Relaxed structures from a DFT study of an adlayer of atomic F on Si-terminated NiSi2(111)

They can include metastable forms and reference structures, such as a clean host or a free molecule. Learned potentials proposed many of the starting structures, and made any amorphous part.

A slab (F15Ni36Si72), relaxed in rev-vdW-DF2 with the first 54 atoms held:
123
Lattice="11.5344 0 0 -5.7672 9.9891 0 0 0 27.5" pbc="T T F"
Si 0 2.22 6
Si 3.845 2.22 6
Si 7.69 2.22 6
Si -1.922 5.55 6
Si 1.922 5.55 6
Si 5.767 5.55 6
Si -3.845 8.879 6
Si 0 8.879 6
Si 3.845 8.879 6
Ni 1.922 1.11 6.785
Ni 5.767 1.11 6.785
Ni 9.612 1.11 6.785
Ni 0 4.44 6.785
Ni 3.845 4.44 6.785
Ni 7.69 4.44 6.785
Ni -1.922 7.769 6.785
Ni 1.922 7.769 6.785
Ni 5.767 7.769 6.785
Si 0 0 7.57
Si 3.845 0 7.57
Si 7.69 0 7.57
Si -1.922 3.33 7.57
Si 1.922 3.33 7.57
Si 5.767 3.33 7.57
Si -3.845 6.659 7.57
Si 0 6.659 7.57
Si 3.845 6.659 7.57
Si 1.922 1.11 9.139
Si 5.767 1.11 9.139
Si 9.612 1.11 9.139
Si 0 4.44 9.139
Si 3.845 4.44 9.139
Si 7.69 4.44 9.139
Si -1.922 7.769 9.139
Si 1.922 7.769 9.139
Si 5.767 7.769 9.139
Ni 0 0 9.924
Ni 3.845 0 9.924
Ni 7.69 0 9.924
Ni -1.922 3.33 9.924
Ni 1.922 3.33 9.924
Ni 5.767 3.33 9.924
Ni -3.845 6.659 9.924
Ni 0 6.659 9.924
Ni 3.845 6.659 9.924
Si 0 2.22 10.709
Si 3.845 2.22 10.709
Si 7.69 2.22 10.709
Si -1.922 5.55 10.709
Si 1.922 5.55 10.709
Si 5.767 5.55 10.709
Si -3.845 8.879 10.709
Si 0 8.879 10.709
Si 3.845 8.879 10.709
Si 1.941 3.325 12.301
Si 5.789 3.334 12.277
Si 9.623 3.305 12.278
Si 0.023 6.637 12.276
Si 3.853 6.645 12.279
Si -3.826 6.667 12.299
Si -5.751 9.972 12.278
Si -1.894 9.978 12.275
Si 1.924 9.966 12.306
Ni 0.003 2.202 13.039
Ni 3.897 2.2 13.025
Ni -1.881 5.518 13.026
Ni 3.875 8.847 13.037
Ni 7.684 2.214 13.065
Ni 1.928 5.557 13.079
Ni 5.77 5.566 13.051
Ni -0.013 8.841 13.065
Ni -3.824 8.908 13.064
Si 1.961 1.138 13.836
Si 9.616 1.081 13.801
Si 3.865 4.425 13.805
Si 7.706 4.444 13.775
Si -1.927 7.725 13.845
Si 5.777 1.077 13.927
Si 0.02 4.425 13.921
Si 1.949 7.766 13.871
Si 5.787 7.779 13.926
Si 0.093 2.189 15.429
Si 3.932 2.213 15.443
Si -1.896 5.45 15.437
Si 7.721 2.063 15.512
Si 2.01 5.44 15.526
Si 5.919 5.587 15.49
Si 0.056 8.786 15.455
Si -3.769 8.856 15.453
Si 3.893 8.851 15.469
Ni 9.71 1.093 16.023
Ni 7.724 4.304 15.984
Ni 4.008 4.436 16.024
Ni 2.007 1.094 16.073
Ni -1.873 7.678 16.086
Ni 1.99 7.687 16.113
Ni 5.842 0.96 16.225
Ni 0.1 4.331 16.22
Ni 5.906 7.766 16.223
Si 5.827 3.247 16.901
Si -1.89 3.285 16.882
Si 0.052 6.541 16.888
Si 3.965 6.609 16.911
Si -1.868 9.925 16.876
Si -5.723 9.983 16.884
F 2.005 2.34 17.971
F -2.966 7.128 17.991
F 1.783 8.863 18.049
Si 6.859 0.371 18.172
Si 1.102 3.713 18.163
Si 6.923 7.158 18.16
F 9.322 3.574 18.429
F -2.215 9.804 18.441
F -0.005 0.338 18.454
F 5.739 3.197 18.508
F -0.026 6.747 18.484
F 3.893 6.758 18.512
F 8.151 1.231 18.583
F 6.657 5.643 18.616
F 2.22 4.734 18.69
F 0.232 3.36 19.443
F 6.008 0.253 19.506
F 6.723 8.025 19.474

A slab (F15Ni36Si72), relaxed in rev-vdW-DF2 with the first 54 atoms held:
123
Lattice="11.5344 0 0 -5.7672 9.9891 0 0 0 27.5" pbc="T T F"
Si 0 2.22 6
Si 3.845 2.22 6
Si 7.69 2.22 6
Si -1.922 5.55 6
Si 1.922 5.55 6
Si 5.767 5.55 6
Si -3.845 8.879 6
Si 0 8.879 6
Si 3.845 8.879 6
Ni 1.922 1.11 6.785
Ni 5.767 1.11 6.785
Ni 9.612 1.11 6.785
Ni 0 4.44 6.785
Ni 3.845 4.44 6.785
Ni 7.69 4.44 6.785
Ni -1.922 7.769 6.785
Ni 1.922 7.769 6.785
Ni 5.767 7.769 6.785
Si 0 0 7.57
Si 3.845 0 7.57
Si 7.69 0 7.57
Si -1.922 3.33 7.57
Si 1.922 3.33 7.57
Si 5.767 3.33 7.57
Si -3.845 6.659 7.57
Si 0 6.659 7.57
Si 3.845 6.659 7.57
Si 1.922 1.11 9.139
Si 5.767 1.11 9.139
Si 9.612 1.11 9.139
Si 0 4.44 9.139
Si 3.845 4.44 9.139
Si 7.69 4.44 9.139
Si -1.922 7.769 9.139
Si 1.922 7.769 9.139
Si 5.767 7.769 9.139
Ni 0 0 9.924
Ni 3.845 0 9.924
Ni 7.69 0 9.924
Ni -1.922 3.33 9.924
Ni 1.922 3.33 9.924
Ni 5.767 3.33 9.924
Ni -3.845 6.659 9.924
Ni 0 6.659 9.924
Ni 3.845 6.659 9.924
Si 0 2.22 10.709
Si 3.845 2.22 10.709
Si 7.69 2.22 10.709
Si -1.922 5.55 10.709
Si 1.922 5.55 10.709
Si 5.767 5.55 10.709
Si -3.845 8.879 10.709
Si 0 8.879 10.709
Si 3.845 8.879 10.709
Si 1.942 3.325 12.301
Si 5.79 3.334 12.277
Si 9.623 3.305 12.278
Si 0.023 6.637 12.276
Si 3.853 6.645 12.279
Si -3.826 6.667 12.298
Si -5.751 9.972 12.278
Si -1.895 9.978 12.275
Si 1.923 9.966 12.307
Ni 0.004 2.203 13.038
Ni 3.897 2.2 13.025
Ni -1.881 5.518 13.027
Ni 3.875 8.847 13.036
Ni 7.684 2.214 13.066
Ni 1.928 5.557 13.079
Ni 5.771 5.566 13.05
Ni -0.013 8.841 13.066
Ni -3.824 8.908 13.064
Si 1.96 1.138 13.835
Si 9.617 1.081 13.8
Si 3.865 4.425 13.804
Si 7.706 4.444 13.777
Si -1.927 7.724 13.846
Si 5.777 1.077 13.928
Si 0.02 4.425 13.921
Si 1.949 7.766 13.871
Si 5.787 7.779 13.926
Si 0.093 2.191 15.428
Si 3.933 2.213 15.443
Si -1.897 5.449 15.438
Si 7.721 2.062 15.516
Si 2.01 5.441 15.526
Si 5.919 5.587 15.489
Si 0.056 8.784 15.456
Si -3.771 8.857 15.453
Si 3.893 8.851 15.468
Ni 9.712 1.093 16.023
Ni 7.722 4.303 15.986
Ni 4.008 4.436 16.023
Ni 2.007 1.095 16.071
Ni -1.875 7.677 16.086
Ni 1.99 7.688 16.113
Ni 5.841 0.958 16.226
Ni 0.1 4.333 16.22
Ni 5.905 7.767 16.224
Si 5.824 3.245 16.901
Si -1.891 3.283 16.883
Si 0.052 6.543 16.888
Si 3.965 6.609 16.911
Si -1.87 9.924 16.876
Si -5.723 9.983 16.885
F 2.011 2.345 17.968
F -2.967 7.13 17.994
F 1.797 8.869 18.047
Si 6.855 0.37 18.175
Si 1.101 3.713 18.163
Si 6.922 7.157 18.16
F 9.318 3.58 18.428
F -2.225 9.806 18.44
F 0.004 0.337 18.455
F 5.732 3.196 18.508
F -0.025 6.754 18.483
F 3.894 6.755 18.513
F 8.134 1.242 18.599
F 6.66 5.639 18.61
F 2.213 4.737 18.697
F 0.229 3.35 19.439
F 5.997 0.232 19.503
F 6.718 8.017 19.477

A slab (F18Ni36Si72), relaxed in rev-vdW-DF2 with the first 54 atoms held:
126
Lattice="11.5344 0 0 -5.7672 9.9891 0 0 0 27.5" pbc="T T F"
Si 0 2.22 6
Si 3.845 2.22 6
Si 7.69 2.22 6
Si -1.922 5.55 6
Si 1.922 5.55 6
Si 5.767 5.55 6
Si -3.845 8.879 6
Si 0 8.879 6
Si 3.845 8.879 6
Ni 1.922 1.11 6.785
Ni 5.767 1.11 6.785
Ni 9.612 1.11 6.785
Ni 0 4.44 6.785
Ni 3.845 4.44 6.785
Ni 7.69 4.44 6.785
Ni -1.922 7.769 6.785
Ni 1.922 7.769 6.785
Ni 5.767 7.769 6.785
Si 0 0 7.57
Si 3.845 0 7.57
Si 7.69 0 7.57
Si -1.922 3.33 7.57
Si 1.922 3.33 7.57
Si 5.767 3.33 7.57
Si -3.845 6.659 7.57
Si 0 6.659 7.57
Si 3.845 6.659 7.57
Si 1.922 1.11 9.139
Si 5.767 1.11 9.139
Si 9.612 1.11 9.139
Si 0 4.44 9.139
Si 3.845 4.44 9.139
Si 7.69 4.44 9.139
Si -1.922 7.769 9.139
Si 1.922 7.769 9.139
Si 5.767 7.769 9.139
Ni 0 0 9.924
Ni 3.845 0 9.924
Ni 7.69 0 9.924
Ni -1.922 3.33 9.924
Ni 1.922 3.33 9.924
Ni 5.767 3.33 9.924
Ni -3.845 6.659 9.924
Ni 0 6.659 9.924
Ni 3.845 6.659 9.924
Si 0 2.22 10.709
Si 3.845 2.22 10.709
Si 7.69 2.22 10.709
Si -1.922 5.55 10.709
Si 1.922 5.55 10.709
Si 5.767 5.55 10.709
Si -3.845 8.879 10.709
Si 0 8.879 10.709
Si 3.845 8.879 10.709
Si -1.921 3.33 12.276
Si 1.94 3.298 12.274
Si 5.787 3.327 12.293
Si 3.865 6.645 12.264
Si -3.814 6.663 12.258
Si -0.001 6.652 12.284
Si -1.909 9.973 12.303
Si 1.927 9.973 12.298
Si 5.761 9.961 12.3
Ni -0.002 2.21 13.023
Ni 7.715 2.216 13.043
Ni 1.935 5.507 12.999
Ni 5.814 5.575 13.013
Ni 3.867 2.206 13.097
Ni -1.92 5.556 13.064
Ni 3.841 8.832 13.082
Ni -3.839 8.852 13.068
Ni -0.002 8.867 13.079
Si 1.934 1.092 13.823
Si -0.007 4.437 13.821
Si 3.877 4.468 13.821
Si 5.812 1.102 13.927
Si 9.609 1.066 13.907
Si 7.702 4.453 13.949
Si 1.913 7.711 13.858
Si -1.931 7.74 13.992
Si 5.785 7.761 14.006
Si 0.033 2.077 15.366
Si 7.78 2.219 15.447
Si 1.798 5.498 15.376
Si 5.784 5.628 15.383
Si -3.854 8.88 15.448
Si 3.952 2.28 15.528
Si -1.924 5.534 15.501
Si 3.828 8.758 15.483
Si -0.012 8.879 15.475
Ni 2.026 1.124 16.048
Ni 3.828 4.521 16.005
Ni -0.103 4.24 16.058
Ni 1.856 7.704 16.079
Ni 9.697 1.023 16.196
Ni 5.848 1.137 16.224
Ni 7.633 4.441 16.17
Ni -1.912 7.775 16.322
Ni 5.789 7.815 16.419
Si 1.941 3.36 16.769
Si 3.929 0.046 16.918
Si 1.973 9.976 16.928
Si -1.382 2.867 17.508
Si -3.797 7.388 17.607
Si 5.334 9.823 17.552
F 6.322 3.808 17.849
F 1.008 0.579 17.909
F 4.191 5.302 17.922
F 0.837 6.993 17.897
F 8.804 3.511 18.128
F 7.739 5.846 18.113
Si 5.791 2.295 18.191
Si 4.71 6.853 18.18
Si -0.783 7.102 18.187
F 1.929 3.535 18.359
F 3.72 0.164 18.505
F 3.279 7.49 18.499
F 1.88 9.641 18.492
F -1.064 5.616 18.721
F 4.358 2.641 18.803
F -0.56 2.568 18.851
F -3.795 8.201 18.982
F 4.814 9.592 19.049
F 6.684 1.872 19.433
F -0.817 8.019 19.481
F 5.454 6.702 19.574

A slab (F18Ni36Si72), relaxed in rev-vdW-DF2 with the first 54 atoms held:
126
Lattice="11.5344 0 0 -5.7672 9.9891 0 0 0 27.5" pbc="T T F"
Si 0 2.22 6
Si 3.845 2.22 6
Si 7.69 2.22 6
Si -1.922 5.55 6
Si 1.922 5.55 6
Si 5.767 5.55 6
Si -3.845 8.879 6
Si 0 8.879 6
Si 3.845 8.879 6
Ni 1.922 1.11 6.785
Ni 5.767 1.11 6.785
Ni 9.612 1.11 6.785
Ni 0 4.44 6.785
Ni 3.845 4.44 6.785
Ni 7.69 4.44 6.785
Ni -1.922 7.769 6.785
Ni 1.922 7.769 6.785
Ni 5.767 7.769 6.785
Si 0 0 7.57
Si 3.845 0 7.57
Si 7.69 0 7.57
Si -1.922 3.33 7.57
Si 1.922 3.33 7.57
Si 5.767 3.33 7.57
Si -3.845 6.659 7.57
Si 0 6.659 7.57
Si 3.845 6.659 7.57
Si 1.922 1.11 9.139
Si 5.767 1.11 9.139
Si 9.612 1.11 9.139
Si 0 4.44 9.139
Si 3.845 4.44 9.139
Si 7.69 4.44 9.139
Si -1.922 7.769 9.139
Si 1.922 7.769 9.139
Si 5.767 7.769 9.139
Ni 0 0 9.924
Ni 3.845 0 9.924
Ni 7.69 0 9.924
Ni -1.922 3.33 9.924
Ni 1.922 3.33 9.924
Ni 5.767 3.33 9.924
Ni -3.845 6.659 9.924
Ni 0 6.659 9.924
Ni 3.845 6.659 9.924
Si 0 2.22 10.709
Si 3.845 2.22 10.709
Si 7.69 2.22 10.709
Si -1.922 5.55 10.709
Si 1.922 5.55 10.709
Si 5.767 5.55 10.709
Si -3.845 8.879 10.709
Si 0 8.879 10.709
Si 3.845 8.879 10.709
Si 0.008 0.003 12.294
Si 1.956 3.31 12.274
Si 5.783 3.321 12.291
Si 9.612 3.327 12.275
Si -0.002 6.637 12.284
Si -3.815 6.663 12.255
Si 3.866 6.659 12.262
Si -1.902 9.96 12.312
Si 1.909 9.967 12.298
Ni 0.016 2.247 13.037
Ni 7.703 2.206 13.04
Ni 1.944 5.518 13.009
Ni 5.809 5.577 13.006
Ni 3.853 8.867 13.048
Ni 3.876 2.195 13.099
Ni -1.93 5.541 13.059
Ni -0.007 8.833 13.11
Ni -3.845 8.854 13.067
Si 1.941 1.096 13.831
Si 3.882 4.463 13.819
Si 5.813 1.064 13.939
Si 9.624 1.104 13.884
Si 7.682 4.44 13.935
Si -0.004 4.467 13.881
Si 1.934 7.726 13.855
Si -1.946 7.721 14.002
Si 5.778 7.763 13.981
Si 0.063 2.155 15.382
Si 7.76 2.203 15.442
Si 1.854 5.536 15.392
Si 5.774 5.629 15.373
Si -3.879 8.871 15.446
Si 3.866 8.854 15.412
Si 3.978 2.242 15.531
Si -1.98 5.492 15.471
Si -0.006 8.758 15.558
Ni 3.855 4.487 16.004
Ni 2.037 1.113 16.059
Ni -0.068 4.31 16.133
Ni 1.98 7.738 16.078
Ni 5.848 1.066 16.232
Ni 9.715 1.085 16.166
Ni 7.586 4.402 16.156
Ni -1.994 7.705 16.331
Ni 5.736 7.828 16.381
Si 1.986 3.347 16.771
Si 7.767 0.001 16.905
Si -1.843 9.968 16.921
Si -1.381 2.854 17.514
Si 5.329 9.833 17.509
Si -3.89 7.377 17.619
F 0.994 0.583 17.907
F 6.412 3.645 17.936
F 4.294 5.237 17.939
F -0.012 5.678 17.972
F 8.934 3.713 18.141
F 7.525 5.851 18.148
Si 4.552 6.863 18.068
F 2.966 7.286 18.098
Si 5.758 2.175 18.22
Si -0.926 7.028 18.218
F 1.932 3.519 18.36
F 3.788 0.014 18.53
F 2.151 9.775 18.482
F 4.3 2.581 18.736
F 0.164 8.075 18.74
F -0.548 2.559 18.852
F -3.946 8.235 18.965
F 4.761 9.575 18.984
F 6.516 1.683 19.524
F -1.746 6.61 19.517
F 5.04 6.946 19.573

A slab (F18Ni36Si72), relaxed in rev-vdW-DF2 with the first 54 atoms held:
126
Lattice="11.5344 0 0 -5.7672 9.9891 0 0 0 27.5" pbc="T T F"
Si 0 2.22 6
Si 3.845 2.22 6
Si 7.69 2.22 6
Si -1.922 5.55 6
Si 1.922 5.55 6
Si 5.767 5.55 6
Si -3.845 8.879 6
Si 0 8.879 6
Si 3.845 8.879 6
Ni 1.922 1.11 6.785
Ni 5.767 1.11 6.785
Ni 9.612 1.11 6.785
Ni 0 4.44 6.785
Ni 3.845 4.44 6.785
Ni 7.69 4.44 6.785
Ni -1.922 7.769 6.785
Ni 1.922 7.769 6.785
Ni 5.767 7.769 6.785
Si 0 0 7.57
Si 3.845 0 7.57
Si 7.69 0 7.57
Si -1.922 3.33 7.57
Si 1.922 3.33 7.57
Si 5.767 3.33 7.57
Si -3.845 6.659 7.57
Si 0 6.659 7.57
Si 3.845 6.659 7.57
Si 1.922 1.11 9.139
Si 5.767 1.11 9.139
Si 9.612 1.11 9.139
Si 0 4.44 9.139
Si 3.845 4.44 9.139
Si 7.69 4.44 9.139
Si -1.922 7.769 9.139
Si 1.922 7.769 9.139
Si 5.767 7.769 9.139
Ni 0 0 9.924
Ni 3.845 0 9.924
Ni 7.69 0 9.924
Ni -1.922 3.33 9.924
Ni 1.922 3.33 9.924
Ni 5.767 3.33 9.924
Ni -3.845 6.659 9.924
Ni 0 6.659 9.924
Ni 3.845 6.659 9.924
Si 0 2.22 10.709
Si 3.845 2.22 10.709
Si 7.69 2.22 10.709
Si -1.922 5.55 10.709
Si 1.922 5.55 10.709
Si 5.767 5.55 10.709
Si -3.845 8.879 10.709
Si 0 8.879 10.709
Si 3.845 8.879 10.709
Si 1.959 3.323 12.286
Si 5.777 3.334 12.269
Si 9.63 3.291 12.276
Si 7.702 6.636 12.256
Si 0.006 6.657 12.285
Si 3.857 6.67 12.272
Si -1.902 9.965 12.303
Si 1.925 9.984 12.292
Si 5.786 9.953 12.311
Ni 7.677 2.231 13.038
Ni -1.922 5.509 13.004
Ni 1.944 5.549 13.039
Ni 5.778 5.564 13.018
Ni 0.061 2.203 13.058
Ni 3.886 2.207 13.063
Ni -3.828 8.811 13.077
Ni 0.026 8.873 13.082
Ni 3.853 8.865 13.072
Si 1.989 1.042 13.828
Si 9.589 1.113 13.828
Si 0.005 4.459 13.819
Si 3.861 4.437 13.859
Si 7.676 4.465 13.927
Si -1.897 7.718 13.899
Si 5.792 1.106 13.982
Si 1.936 7.743 13.963
Si 5.769 7.742 13.993
Si -0.018 2.127 15.415
Si 7.639 2.275 15.444
Si 1.776 5.547 15.444
Si -1.935 5.554 15.384
Si 5.681 5.562 15.385
Si 3.84 2.175 15.466
Si -3.863 8.746 15.528
Si 0.055 8.877 15.485
Si 3.781 8.868 15.463
Ni 1.836 1.024 16.03
Ni 9.555 1.123 16.083
Ni -0.137 4.289 16.068
Ni 3.729 4.416 16.052
Ni 7.617 4.515 16.146
Ni -1.868 7.811 16.136
Ni 5.768 1.147 16.319
Ni 1.907 7.717 16.326
Ni 5.651 7.733 16.338
Si 1.847 3.27 16.78
Si 5.645 9.976 16.914
Si 7.725 0.041 17.029
Si -1.558 9.807 17.345
Si -1.514 2.914 17.454
Si 3.793 7.161 17.556
F 7.886 6.022 17.841
F 2.819 0.546 17.867
F 5.992 3.945 17.891
F 3.783 5.553 17.942
F -0.858 6.896 17.95
F 8.684 3.691 17.985
Si 0.777 6.982 18.181
Si 6.769 7.149 18.244
Si 5.776 2.367 18.264
F 1.904 3.055 18.359
F -0.004 0.129 18.509
F 1.041 5.439 18.55
F 2.154 9.962 18.615
F -0.767 2.677 18.844
F -0.97 9.384 18.779
F -3.836 8.256 18.921
F 4.384 2.392 19.041
F 3.764 7.857 18.993
F 6.865 2.137 19.395
F 6.007 6.449 19.454
F 0.951 7.72 19.57

A slab (F18Ni36Si72), relaxed in rev-vdW-DF2 with the first 54 atoms held:
126
Lattice="11.5344 0 0 -5.7672 9.9891 0 0 0 27.5" pbc="T T F"
Si 0 2.22 6
Si 3.845 2.22 6
Si 7.69 2.22 6
Si -1.922 5.55 6
Si 1.922 5.55 6
Si 5.767 5.55 6
Si -3.845 8.879 6
Si 0 8.879 6
Si 3.845 8.879 6
Ni 1.922 1.11 6.785
Ni 5.767 1.11 6.785
Ni 9.612 1.11 6.785
Ni 0 4.44 6.785
Ni 3.845 4.44 6.785
Ni 7.69 4.44 6.785
Ni -1.922 7.769 6.785
Ni 1.922 7.769 6.785
Ni 5.767 7.769 6.785
Si 0 0 7.57
Si 3.845 0 7.57
Si 7.69 0 7.57
Si -1.922 3.33 7.57
Si 1.922 3.33 7.57
Si 5.767 3.33 7.57
Si -3.845 6.659 7.57
Si 0 6.659 7.57
Si 3.845 6.659 7.57
Si 1.922 1.11 9.139
Si 5.767 1.11 9.139
Si 9.612 1.11 9.139
Si 0 4.44 9.139
Si 3.845 4.44 9.139
Si 7.69 4.44 9.139
Si -1.922 7.769 9.139
Si 1.922 7.769 9.139
Si 5.767 7.769 9.139
Ni 0 0 9.924
Ni 3.845 0 9.924
Ni 7.69 0 9.924
Ni -1.922 3.33 9.924
Ni 1.922 3.33 9.924
Ni 5.767 3.33 9.924
Ni -3.845 6.659 9.924
Ni 0 6.659 9.924
Ni 3.845 6.659 9.924
Si 0 2.22 10.709
Si 3.845 2.22 10.709
Si 7.69 2.22 10.709
Si -1.922 5.55 10.709
Si 1.922 5.55 10.709
Si 5.767 5.55 10.709
Si -3.845 8.879 10.709
Si 0 8.879 10.709
Si 3.845 8.879 10.709
Si 7.702 0.025 12.259
Si 1.955 3.291 12.297
Si 5.774 3.322 12.273
Si 9.612 3.324 12.308
Si 3.852 6.63 12.28
Si 7.677 6.628 12.274
Si 0.036 6.669 12.295
Si -5.759 9.977 12.254
Si -1.892 9.984 12.291
Ni -1.917 5.589 13.039
Ni -3.86 8.853 13.017
Ni 3.86 8.883 12.978
Ni 0.016 2.17 13.066
Ni 3.888 2.202 13.082
Ni 7.67 2.224 13.069
Ni 1.943 5.502 13.075
Ni 5.77 5.527 13.071
Ni 0.057 8.907 13.081
Si 0.004 4.418 13.778
Si -1.914 7.805 13.8
Si 1.99 7.761 13.822
Si 5.758 7.753 13.837
Si 1.959 1.067 13.859
Si 9.565 1.082 13.89
Si 7.682 4.417 13.937
Si 3.885 4.406 13.971
Si 5.819 1.145 14.075
Si 3.891 8.842 15.335
Si -0.029 2.194 15.434
Si -1.846 5.534 15.398
Si -3.791 8.849 15.393
Si 0.003 8.935 15.442
Si 3.866 2.145 15.469
Si 5.828 5.449 15.499
Si 2.04 5.548 15.483
Si 7.677 2.197 15.589
Ni 0.058 4.399 15.995
Ni -1.855 7.733 16.021
Ni 5.812 7.688 16.021
Ni 1.915 1.045 16.106
Ni 9.677 1.039 16.107
Ni 1.946 7.834 16.059
Ni 7.901 4.437 16.213
Ni 3.915 4.422 16.314
Ni 5.687 1.064 16.515
Si 0.099 6.625 16.73
Si 1.933 3.282 16.842
Si -3.797 6.621 16.816
Si 0.045 0.44 17.303
Si 1.546 9.708 17.418
Si 5.171 3.035 17.664
F 8.758 0.347 17.92
F 3.108 7.175 17.949
F 5.69 8.874 17.858
F -0.961 3.92 17.958
F -1.515 8.567 18.105
F 2.864 0.577 18.219
Si 8.944 3.987 18.227
Si 3.858 5.731 18.191
Si 4.453 0.2 18.263
F 0.117 6.434 18.322
F -3.749 7.107 18.34
F 1.631 3.307 18.411
F 6.369 3.725 18.506
F -0.083 1.202 18.701
F 5.3 6.229 18.676
F 1.147 9.013 18.814
F 8.685 2.583 18.935
F 4.213 2.676 18.924
F -2.669 5.04 19.417
F 3.131 5.21 19.499
F 4.868 0.343 19.783

A slab (F19Ni36Si72), relaxed in rev-vdW-DF2 with the first 54 atoms held:
127
Lattice="11.5344 0 0 -5.7672 9.9891 0 0 0 27.5" pbc="T T F"
Si 0 2.22 6
Si 3.845 2.22 6
Si 7.69 2.22 6
Si -1.922 5.55 6
Si 1.922 5.55 6
Si 5.767 5.55 6
Si -3.845 8.879 6
Si 0 8.879 6
Si 3.845 8.879 6
Ni 1.922 1.11 6.785
Ni 5.767 1.11 6.785
Ni 9.612 1.11 6.785
Ni 0 4.44 6.785
Ni 3.845 4.44 6.785
Ni 7.69 4.44 6.785
Ni -1.922 7.769 6.785
Ni 1.922 7.769 6.785
Ni 5.767 7.769 6.785
Si 0 0 7.57
Si 3.845 0 7.57
Si 7.69 0 7.57
Si -1.922 3.33 7.57
Si 1.922 3.33 7.57
Si 5.767 3.33 7.57
Si -3.845 6.659 7.57
Si 0 6.659 7.57
Si 3.845 6.659 7.57
Si 1.922 1.11 9.139
Si 5.767 1.11 9.139
Si 9.612 1.11 9.139
Si 0 4.44 9.139
Si 3.845 4.44 9.139
Si 7.69 4.44 9.139
Si -1.922 7.769 9.139
Si 1.922 7.769 9.139
Si 5.767 7.769 9.139
Ni 0 0 9.924
Ni 3.845 0 9.924
Ni 7.69 0 9.924
Ni -1.922 3.33 9.924
Ni 1.922 3.33 9.924
Ni 5.767 3.33 9.924
Ni -3.845 6.659 9.924
Ni 0 6.659 9.924
Ni 3.845 6.659 9.924
Si 0 2.22 10.709
Si 3.845 2.22 10.709
Si 7.69 2.22 10.709
Si -1.922 5.55 10.709
Si 1.922 5.55 10.709
Si 5.767 5.55 10.709
Si -3.845 8.879 10.709
Si 0 8.879 10.709
Si 3.845 8.879 10.709
Si 7.715 0.02 12.284
Si -1.913 3.333 12.277
Si 1.924 3.322 12.285
Si 5.748 3.303 12.286
Si 7.696 6.638 12.302
Si 0.029 6.674 12.29
Si 3.869 6.681 12.272
Si -1.929 9.968 12.287
Si 5.778 9.967 12.289
Ni -0.019 2.207 13.027
Ni 5.734 5.516 13.016
Ni 1.971 5.563 13.032
Ni 0.02 8.91 13.009
Ni 3.815 2.193 13.081
Ni 7.705 2.243 13.053
Ni -1.883 5.558 13.072
Ni -3.84 8.84 13.066
Ni 3.858 8.893 13.08
Si 1.889 1.053 13.89
Si 5.765 1.122 13.913
Si 0.029 4.427 13.852
Si 7.705 4.48 13.854
Si 5.755 7.734 13.925
Si -1.889 7.799 13.93
Si 1.942 7.786 13.886
Si 9.602 1.108 13.98
Si 3.848 4.405 13.98
Si -0.004 2.123 15.412
Si 7.684 2.281 15.415
Si 5.735 5.417 15.407
Si 2.001 5.506 15.397
Si 0.12 8.96 15.398
Si 3.786 2.164 15.474
Si -1.761 5.615 15.503
Si -3.8 8.714 15.533
Si 3.913 8.879 15.52
Ni 0.114 4.337 16.049
Ni 1.903 0.999 16.108
Ni 7.763 4.519 16.056
Ni 1.966 7.718 16.099
Ni 5.815 1.174 16.206
Ni 5.795 7.585 16.181
Ni -1.704 7.818 16.199
Ni 9.548 1.111 16.307
Ni 3.832 4.326 16.353
Si -1.884 3.361 16.806
Si 3.901 6.59 16.956
Si -1.838 9.957 16.952
Si 7.616 0.661 17.554
Si 5.354 2.984 17.551
F 0.726 0.365 17.834
F 7.91 6.023 17.869
F 0.778 6.848 17.852
F 6.694 3.837 17.959
F 0.935 4.331 17.996
F 1.918 9.086 18.011
Si 10.676 0.604 18.218
Si 2.528 3.893 18.186
Si 6.701 7.073 18.222
Si -0.743 7.344 18.242
F 2.244 2.323 18.368
F -1.991 3.674 18.368
F 3.595 0.176 18.499
F 3.425 6.807 18.471
F 4.545 9.214 18.938
F 7.644 1.408 18.973
F 4.853 2.583 19.02
F -1.296 6.14 19.117
F -4.066 8.195 19.057
F 5.859 6.245 19.297
F -0.423 8.493 19.302
F -0.739 1.663 19.393
F 2.857 4.463 19.622
